Relaxed point defects in Li4Ca2Cu6As4S13 (I-42m)

Each is one defect in a periodic cell, named by the atoms that it adds and removes. Nearby atoms may have rearranged, and its site needn't be the most stable one. Unless it was free, the lattice is the bulk crystal's, which may come from another functional.

Ni in place of one Cu atom (As8Ca4Cu11Li8NiS26, charge +1, atomic moments summing to 1.8 μB), loosely relaxed in r2SCAN:
58
Lattice="0 0 10.4744 10.8383 0 0 0 10.8383 0" pbc="T T T"
Cu 0.2 2.083 0.003
Cu 0.2 8.591 0.036
Li 7.968 5.398 0.056
Li 5.381 7.927 0.069
Ni 1.899 10.712 0.129
S 3.57 1.223 0.948
S 1.413 3.66 1.024
S 9.57 7.185 1.046
S 7.063 9.393 1.14
S 6.591 4.092 1.675
S 4.127 6.597 1.689
Cu 0.074 0.091 2.141
As 2.775 2.664 2.538
Ca 5.435 0.114 2.618
Ca 0.067 5.418 2.615
As 2.733 8.106 2.623
As 8.256 8.145 2.628
As 8.095 2.718 2.666
Cu 5.323 5.297 3.045
S 1.28 1.293 3.549
S 9.649 9.656 3.531
S 4.111 9.132 4.119
S 9.106 4.123 4.15
S 1.763 6.806 4.208
S 6.796 1.768 4.265
Cu 5.355 3.267 5.144
Li 10.829 2.618 5.212
Cu 3.221 5.377 5.16
Cu 7.716 5.498 5.199
Cu 5.471 7.763 5.203
Li 2.611 10.833 5.177
Li 8.319 0.018 5.286
S 5.468 5.517 5.269
Li 0.021 8.307 5.253
S 4.044 1.782 6.191
S 1.722 4.113 6.231
S 9.12 6.81 6.313
S 6.777 9.153 6.322
S 1.337 9.615 6.905
S 9.703 1.249 6.96
Cu 5.42 5.402 7.51
As 2.676 2.715 7.746
Ca 5.282 0.005 7.81
As 8.254 2.689 7.913
Ca 10.782 5.355 7.868
As 8.102 8.131 7.87
As 2.751 8.17 7.905
Cu 0.285 0.123 8.319
S 4.128 4.13 8.75
S 6.663 6.667 8.836
S 7.05 1.364 9.335
S 1.391 7.094 9.377
S 9.557 3.583 9.537
S 3.574 9.553 9.523
Li 5.365 2.849 10.398
Li 2.892 5.386 10.433
Cu 8.259 10.764 10.43
S 10.484 10.753 10.444

Ni in place of one Cu atom (As8Ca4Cu11Li8NiS26, charge +3), loosely relaxed in r2SCAN:
58
Lattice="0 0 10.4744 10.8383 0 0 0 10.8383 0" pbc="T T T"
S 0.589 0.042 0.077
Cu 8.855 0.031 0.109
Cu 10.766 8.765 0.279
S 1.185 3.59 1.008
S 7.257 9.51 1.039
S 3.814 1.468 1.189
S 9.526 7.139 1.162
S 6.75 4.216 1.564
S 4.11 6.709 1.561
Ni 10.676 10.606 2
As 2.42 2.585 2.591
As 8.113 8.143 2.631
Ca 10.827 5.345 2.741
Cu 5.443 5.477 2.712
Ca 5.451 10.742 2.679
As 7.99 2.828 2.83
As 2.783 7.982 2.864
S 0.964 1.051 3.401
S 9.57 9.587 3.586
S 6.581 1.837 4.284
S 8.931 4.177 4.359
S 1.829 6.595 4.355
S 4.147 8.971 4.351
S 5.375 5.386 4.885
Li 8.266 0.048 5.217
Li 10.667 2.452 5.202
Li 2.391 10.748 5.23
Cu 5.086 3.227 5.301
Cu 3.235 5.07 5.349
Cu 5.654 7.545 5.316
Li 0.026 8.342 5.279
Cu 7.517 5.668 5.38
S 1.589 3.876 6.244
S 3.916 1.607 6.257
S 9.181 6.832 6.28
S 6.849 9.137 6.27
S 9.478 1.24 6.944
S 1.083 9.693 7.065
Cu 5.392 5.355 7.25
Ca 5.566 0.11 7.835
As 2.636 2.629 7.837
Ca 0.118 5.502 7.846
As 8.139 8.111 7.845
As 8.081 2.717 7.924
As 2.524 8.208 7.937
Cu 10.715 0.214 8.472
S 4.08 4.171 8.656
S 6.685 6.576 8.657
S 9.524 3.741 9.33
S 3.888 9.426 9.29
S 7.271 1.351 9.55
S 1.238 7.295 9.552
Cu 10.758 2.128 10.244
Cu 2.783 0.026 10.439
Li 5.436 2.918 10.434
Li 8.091 5.468 10.407
Li 5.525 7.957 10.393
Li 2.757 5.388 10.451

Ni in place of one Cu atom (As8Ca4Cu11Li8NiS26, charge -1), relaxed in r2SCAN:
58
Lattice="0 0 10.4744 10.8383 0 0 0 10.8383 0" pbc="T T T"
S 0.224 0.02 0.001
Cu 8.818 0.079 0.037
Li 2.88 5.374 0.019
Cu 0.044 8.625 -0.001
Li 5.467 2.902 0.094
S 3.639 1.416 0.95
S 9.492 7.213 1.018
S 7.195 9.594 0.982
S 1.311 3.748 1.105
S 6.766 4.257 1.698
S 4.207 6.665 1.681
Cu 10.796 0.02 2.217
As 8.08 8.18 2.525
Ca 5.296 10.822 2.522
As 2.676 2.709 2.595
As 8.127 2.732 2.681
Ca 10.693 5.405 2.653
As 2.708 8.045 2.658
Cu 5.549 5.523 3.066
S 9.533 9.601 3.526
S 1.243 1.235 3.566
S 6.689 1.696 4.114
S 1.661 6.689 4.201
S 4.061 9.045 4.176
S 9.025 4.047 4.302
Cu 7.447 5.409 5.224
Cu 5.477 7.582 5.152
Li 10.755 8.257 5.189
Li 8.192 10.812 5.214
Li 10.818 2.505 5.285
Cu 5.385 3.094 5.274
Cu 2.898 5.232 5.318
S 5.191 5.343 5.286
Li 2.567 10.808 5.267
S 8.99 6.72 6.244
S 4.117 1.597 6.324
S 6.68 9.086 6.298
S 1.667 3.813 6.442
S 9.524 1.194 6.907
S 1.17 9.535 6.872
Cu 5.408 5.316 7.53
Ca 0.11 5.525 7.729
As 8.072 8.094 7.806
As 8.177 2.721 7.895
As 2.696 8.216 7.882
Ca 5.514 0.058 8.003
As 2.804 2.391 8.102
Cu 0.193 0.221 8.228
S 6.622 6.664 8.819
S 4.193 4.065 8.89
S 9.636 3.74 9.316
S 3.543 9.712 9.396
S 7.278 1.432 9.54
S 1.403 7.162 9.45
Ni 2.415 0.809 9.666
Cu 0.348 2.296 10.108
Li 8.064 5.428 10.412
Li 5.343 8.079 10.432

Ni in place of one Cu atom (As8Ca4Cu11Li8NiS26, atomic moments summing to 0.9 μB), loosely relaxed in r2SCAN:
58
Lattice="0 0 10.4744 10.8383 0 0 0 10.8383 0" pbc="T T T"
S 10.595 0.049 0.015
Cu 8.353 0.085 0.019
Li 2.875 5.436 0.032
Li 5.38 8.03 0.061
Cu 0.196 8.688 0.147
S 3.613 1.29 0.922
S 1.379 3.695 1.025
S 9.508 7.207 0.987
S 7.104 9.497 1.114
S 6.622 4.195 1.627
S 4.132 6.711 1.7
Cu 0.206 10.661 2.21
As 2.749 2.655 2.526
Ca 5.304 0.001 2.615
As 8.076 2.744 2.571
Ca 0.017 5.458 2.562
As 8.186 8.12 2.589
As 2.683 8.14 2.708
Cu 5.418 5.483 2.994
S 1.324 1.214 3.541
S 9.648 9.546 3.548
S 6.781 1.689 4.125
S 9.117 4.074 4.103
S 1.723 6.754 4.238
S 4.067 9.067 4.258
Li 0.011 2.56 5.173
Cu 5.404 3.023 5.22
S 5.503 5.276 5.22
Cu 7.747 5.446 5.182
Li 8.29 10.802 5.189
Cu 3.261 5.505 5.3
Cu 5.33 7.521 5.306
Li 10.837 8.267 5.28
Li 2.582 10.821 5.283
S 1.753 4.083 6.217
S 6.725 9.06 6.233
S 4.045 1.703 6.335
S 9.101 6.765 6.319
S 9.625 1.221 6.876
S 1.27 9.58 6.949
Cu 5.286 5.569 7.438
As 8.222 2.728 7.803
As 2.667 2.766 7.82
Ca 0.084 5.476 7.842
As 8.07 8.147 7.821
Ca 5.431 10.799 7.865
As 2.746 8.191 7.957
Cu 0.153 0.119 8.28
S 4.098 4.237 8.764
S 6.603 6.729 8.81
S 7.101 1.464 9.345
S 9.577 3.684 9.362
S 1.399 7.179 9.491
S 3.623 9.597 9.511
Cu 0.28 2.233 10.202
Ni 1.974 0.018 10.444
Li 5.36 2.91 10.394
Li 7.987 5.426 10.421

Ni in place of one Cu atom (As8Ca4Cu11Li8NiS26, charge +2, atomic moments summing to 2.7 μB), loosely relaxed in r2SCAN:
58
Lattice="0 0 10.4744 10.8383 0 0 0 10.8383 0" pbc="T T T"
S 10.451 0.032 0.006
Cu 8.229 0.082 0.022
Li 8 5.407 0.01
Ni 1.872 10.818 0.004
Li 2.849 5.442 0.056
Li 5.353 8.011 0.11
S 3.52 1.286 0.903
S 9.545 7.266 0.93
S 1.354 3.732 1.084
S 7.049 9.484 1.139
S 6.629 4.16 1.737
S 4.16 6.634 1.769
Cu 0.188 0.003 2.149
As 2.749 2.684 2.531
Ca 5.316 0.109 2.586
As 8.127 2.689 2.588
Ca 10.788 5.509 2.58
As 2.699 8.137 2.624
As 8.255 8.171 2.554
Cu 5.395 5.387 3.183
S 9.692 9.617 3.496
S 1.329 1.261 3.563
S 9.179 3.989 4.133
S 6.877 1.65 4.171
S 1.681 6.844 4.188
S 4.026 9.158 4.159
Cu 3.256 5.612 5.146
Li 2.615 0.049 5.248
Li 0.054 2.539 5.219
Cu 5.68 3.217 5.183
Cu 7.641 5.175 5.195
Cu 5.237 7.593 5.154
Li 8.352 10.777 5.22
Li 10.805 8.294 5.251
S 5.445 5.406 5.485
S 1.825 4.142 6.147
S 4.203 1.818 6.208
S 9.036 6.653 6.221
S 6.7 9.024 6.167
S 9.686 1.178 6.947
S 1.312 9.578 6.896
As 2.773 2.778 7.672
Cu 5.356 5.503 7.691
As 8.056 8.063 7.699
Ca 0.043 5.402 7.796
Ca 5.384 10.776 7.805
As 8.283 2.682 7.853
As 2.77 8.189 7.916
Cu 0.162 10.791 8.339
S 4.076 4.193 8.844
S 6.656 6.748 8.897
S 7.035 1.453 9.315
S 9.595 3.636 9.435
S 1.401 7.148 9.391
S 3.569 9.617 9.51
Li 5.366 2.904 10.438
Cu 0.164 8.711 10.393
Cu 0.192 2.181 10.461
